Relaxed structures: F-43m GaP(110) on Fm-3m CaF2(110)

3 cells of GaP(110) on 3 of CaF2(110), with [1-1-2] along [1-1-2]; the film is strained by −0.1% and −0.1% in the plane and +0.2% along its normal. The learned potential PET-MAD placed the film on the substrate, for up to three pairs of terminations. DFT then relaxed up to 6 Å on each side of the interface, with the rest of the substrate held and the rest of the film rigid, and the same atoms of each slab alone.

The interface (30 Ca, 60 F, 30 Ga and 30 P atoms), relaxed in r2SCAN+rVV10:
150
Lattice="3.8374 5.4269 0 -7.6747 5.4269 0 0 0 51.2" pbc="T T F"
F 0.003 1.426 6.802
F -3.834 4 6.809
F 0.003 4 6.809
F -3.835 6.853 6.802
F 0.003 6.853 6.802
F -3.834 9.427 6.809
Ca -1.916 2.713 6.989
Ca -5.753 8.14 6.989
Ca -1.916 8.14 6.989
Ca -7.673 5.427 8.66
Ca -3.836 5.427 8.66
Ca 0.001 5.427 8.66
F -5.754 4.078 8.765
F -1.916 4.078 8.765
F 1.921 4.078 8.765
F -5.754 6.775 8.764
F -1.917 6.775 8.764
F 1.921 6.775 8.764
F 0.001 1.355 10.647
F -3.836 4.071 10.648
F 0.001 4.071 10.648
F -3.836 6.782 10.647
F 0.001 6.782 10.647
F -3.836 9.498 10.648
Ca -1.918 2.713 10.683
Ca 1.919 2.713 10.683
Ca -1.918 8.14 10.683
Ca 0 0 12.577
F -1.919 1.357 12.577
F -5.756 4.07 12.577
F -1.919 4.07 12.577
F 1.919 4.07 12.577
Ca -3.837 5.427 12.577
Ca 0 5.427 12.577
F -5.756 6.784 12.577
F -1.919 6.784 12.577
F 0 1.357 14.496
Ca -1.919 2.713 14.496
Ca 1.919 2.713 14.496
F -3.837 4.07 14.496
F 0 4.07 14.496
F -3.837 6.784 14.496
F 0 6.784 14.496
Ca -1.919 8.14 14.496
F -3.837 9.497 14.496
Ca 0 0 16.415
F -1.919 1.357 16.415
F -5.756 4.07 16.415
F -1.919 4.07 16.415
F 1.919 4.07 16.415
Ca -3.837 5.427 16.415
Ca 0 5.427 16.415
F -5.756 6.784 16.415
F -1.919 6.784 16.415
F 0 1.357 18.333
Ca -1.919 2.713 18.333
Ca 1.919 2.713 18.333
F -3.837 4.07 18.333
F 0 4.07 18.333
F -3.837 6.784 18.333
F 0 6.784 18.333
Ca -1.919 8.14 18.333
F -3.837 9.497 18.333
Ca -0.007 0.025 20.246
F -1.933 6.758 20.203
F -1.905 9.472 20.214
F -1.976 4.093 20.28
F 1.977 4.067 20.25
Ca -3.855 5.416 20.293
Ca 0.023 5.417 20.255
F -5.709 6.765 20.256
F 1.873 6.81 20.251
Ca -1.939 8.067 22.025
F -0.046 1.404 22.05
F 0.077 4.041 22.091
Ca -1.937 2.861 22.228
F -0.075 6.803 22.179
Ca -5.721 8.091 22.195
F -3.673 9.502 22.191
F -3.718 6.749 22.284
F -4.108 4.066 22.362
F -1.925 4.812 23.577
F -5.82 6.569 23.834
F -1.88 1.448 23.918
F 1.994 4.067 23.925
Ca -0.095 0.077 23.971
Ca 0.231 5.41 24.003
Ca -4.003 5.362 24.302
F -5.983 4.345 25.147
F -0.759 6.63 25.498
P -2.309 3.804 26.622
P -3.638 7.296 26.65
P 2.804 5.537 26.733
Ga -3.016 9.512 26.95
Ga -1.712 6.047 27.049
Ga -0.641 2.331 27.211
P 1.001 2.87 28.747
Ga -3.433 3.351 28.671
P -5.397 4.643 28.698
Ga 1.632 5.131 28.735
Ga -4.766 6.906 28.654
P -0.252 6.522 28.784
P -2.201 3.783 30.646
P -3.507 7.375 30.624
Ga -2.83 9.63 30.648
Ga -0.292 2.415 30.682
P 2.925 5.572 30.656
Ga -1.563 6.047 30.674
P 1.002 2.866 32.578
Ga -3.473 3.32 32.579
P -5.394 4.675 32.578
Ga 1.643 5.129 32.579
P -0.277 6.484 32.578
Ga -4.753 6.938 32.579
Ga -0.276 2.416 34.504
P -2.196 3.771 34.504
P 2.921 5.58 34.504
Ga -1.555 6.034 34.504
P -3.475 7.389 34.504
Ga -2.834 9.652 34.504
P 1.002 2.866 36.429
Ga -3.473 3.32 36.429
P -5.394 4.675 36.429
Ga 1.643 5.129 36.429
P -0.277 6.484 36.429
Ga -4.753 6.938 36.429
Ga -0.276 2.416 38.354
P -2.196 3.771 38.354
P 2.921 5.58 38.354
Ga -1.555 6.034 38.354
P -3.475 7.389 38.354
Ga -2.834 9.652 38.354
P 0.981 2.855 40.293
Ga -3.485 3.312 40.254
P -5.415 4.664 40.293
Ga 1.631 5.121 40.254
P -0.299 6.473 40.293
Ga -4.765 6.93 40.254
P -2.195 3.763 42.187
P 2.922 5.572 42.187
P -3.474 7.381 42.187
Ga -0.273 2.408 42.272
Ga -1.552 6.026 42.272
Ga -2.831 9.644 42.272
Ga -3.832 3.183 43.724
Ga 1.284 4.992 43.724
Ga -5.111 6.801 43.724
P 0.854 2.804 44.325
P -5.542 4.612 44.325
P -0.426 6.421 44.325

The strained slab of F-43m GaP(110) alone (30 Ga and 30 P atoms), relaxed in r2SCAN+rVV10:
60
Lattice="3.8374 5.4269 0 -7.6747 5.4269 0 0 0 30.72" pbc="T T F"
P -2.332 3.711 6.501
P 2.785 5.52 6.502
P -3.612 7.329 6.501
Ga -0.622 2.282 7.103
Ga -1.902 5.899 7.102
Ga -3.18 9.517 7.103
P 1.015 2.86 8.642
Ga -3.458 3.314 8.555
P -5.381 4.67 8.641
Ga 1.658 5.123 8.555
P -0.264 6.478 8.64
Ga -4.738 6.932 8.556
P -2.205 3.762 10.535
P 2.912 5.571 10.535
P -3.484 7.38 10.535
Ga -0.277 2.409 10.573
Ga -1.556 6.027 10.573
Ga -2.834 9.645 10.573
P 1.013 2.869 12.472
Ga -3.462 3.322 12.473
P -5.382 4.678 12.472
Ga 1.655 5.132 12.473
P -0.266 6.487 12.472
Ga -4.741 6.94 12.473
Ga -0.264 2.418 14.398
P -2.184 3.773 14.398
P 2.932 5.582 14.398
Ga -1.543 6.036 14.398
P -3.464 7.391 14.398
Ga -2.822 9.654 14.398
P 1.013 2.869 16.323
Ga -3.462 3.322 16.323
P -5.382 4.678 16.323
Ga 1.655 5.132 16.323
P -0.266 6.487 16.323
Ga -4.741 6.94 16.323
Ga -0.264 2.418 18.249
P -2.184 3.773 18.248
P 2.932 5.582 18.248
Ga -1.543 6.036 18.249
P -3.464 7.391 18.248
Ga -2.822 9.654 18.249
Ga -3.474 3.314 20.148
Ga 1.643 5.123 20.148
Ga -4.753 6.932 20.148
P 0.992 2.858 20.187
P -5.404 4.666 20.187
P -0.287 6.475 20.187
P -2.183 3.765 22.081
P 2.933 5.574 22.081
P -3.463 7.383 22.081
Ga -0.261 2.41 22.166
Ga -1.541 6.028 22.166
Ga -2.82 9.646 22.166
Ga -3.821 3.186 23.618
Ga 1.296 4.995 23.618
Ga -5.1 6.803 23.618
P 0.865 2.806 24.219
P -5.531 4.615 24.219
P -0.414 6.424 24.219
